Relaxed structures: Pnma Sr2Sn(001) on R-3m Ba3As2O8(01-12)

3 cells of Sr2Sn(001) on 3 of Ba3As2O8(01-12), with [1-10] along [20-2-1]; the film is strained by +3.9% and −3.7% in the plane and −0.2% along its normal. The learned potential PET-MAD placed the film on the substrate, for up to three pairs of terminations. DFT then relaxed up to 6 Å on each side of the interface, with the rest of the substrate held and the rest of the film rigid, and the same atoms of each slab alone.

The strained slab of Pnma Sr2Sn(001) alone (30 Sn and 60 Sr atoms), relaxed in r2SCAN+rVV10:
90
Lattice="5.7519 7.8091 0 -11.5038 7.8091 0 0 0 38.4" pbc="T T F"
Sr 1.355 2.499 7.446
Sr -0.562 7.706 7.443
Sr -2.48 12.915 7.446
Sn 1.942 5.65 8.227
Sn -7.64 8.255 8.229
Sn 0.024 10.857 8.228
Sr -2.568 4.096 8.281
Sr -4.481 9.306 8.283
Sr -6.404 14.51 8.282
Sr -5.804 5.941 9.933
Sr 1.859 8.543 9.934
Sr -7.725 11.147 9.934
Sn -0.728 1.786 10.084
Sn -2.641 6.993 10.083
Sn -4.561 12.201 10.084
Sr 0.241 5.07 11.022
Sr -9.343 7.673 11.023
Sr -1.676 10.28 11.024
Sr -3.56 3.774 12.302
Sr 4.109 6.377 12.302
Sr -5.478 8.98 12.302
Sn -6.554 5.68 13.145
Sn 1.116 8.283 13.145
Sn -8.471 10.886 13.145
Sr -0.158 1.997 13.411
Sr -2.076 7.204 13.411
Sr -3.993 12.41 13.411
Sr 1.382 5.444 14.924
Sr -8.205 8.047 14.924
Sr -0.536 10.65 14.924
Sn -1.812 4.367 15.189
Sn -3.729 9.573 15.189
Sn -5.646 14.779 15.189
Sr -4.806 6.272 16.033
Sr 2.863 8.875 16.033
Sr -6.723 11.478 16.033
Sr 0.952 2.363 17.333
Sr -0.966 7.569 17.333
Sr -2.883 12.775 17.333
Sn 2.033 5.663 18.173
Sn -7.554 8.266 18.173
Sn 0.115 10.869 18.173
Sr -2.446 4.145 18.438
Sr -4.363 9.351 18.438
Sr -6.28 14.557 18.438
Sr -5.906 5.9 19.956
Sr 1.763 8.503 19.956
Sr -7.823 11.106 19.956
Sn -0.797 1.775 20.221
Sn -2.715 6.981 20.221
Sn -4.632 12.187 20.221
Sr 0.278 5.074 21.061
Sr -9.308 7.677 21.061
Sr -1.639 10.28 21.061
Sr -3.56 3.774 22.363
Sr 4.109 6.377 22.363
Sr -5.478 8.98 22.363
Sn -6.554 5.68 23.206
Sn 1.116 8.283 23.206
Sn -8.471 10.886 23.206
Sr -0.158 1.997 23.472
Sr -2.076 7.204 23.472
Sr -3.993 12.41 23.472
Sr 1.382 5.444 24.985
Sr -8.205 8.047 24.985
Sr -0.536 10.65 24.985
Sn -1.812 4.367 25.25
Sn -3.729 9.573 25.25
Sn -5.646 14.779 25.25
Sr -4.806 6.272 26.094
Sr 2.863 8.875 26.094
Sr -6.723 11.478 26.094
Sr 0.991 2.372 27.363
Sr -0.926 7.578 27.363
Sr -2.843 12.784 27.363
Sn 1.968 5.651 28.299
Sn -7.618 8.254 28.299
Sn 0.051 10.857 28.299
Sr -2.562 4.106 28.473
Sr -4.479 9.312 28.473
Sr -6.396 14.518 28.473
Sn -0.723 1.8 30.14
Sn -2.641 7.006 30.14
Sn -4.558 12.212 30.14
Sr -5.782 5.948 30.154
Sr 1.887 8.551 30.154
Sr -7.699 11.154 30.154
Sr -0.105 4.95 30.95
Sr -9.691 7.553 30.95
Sr -2.022 10.156 30.95
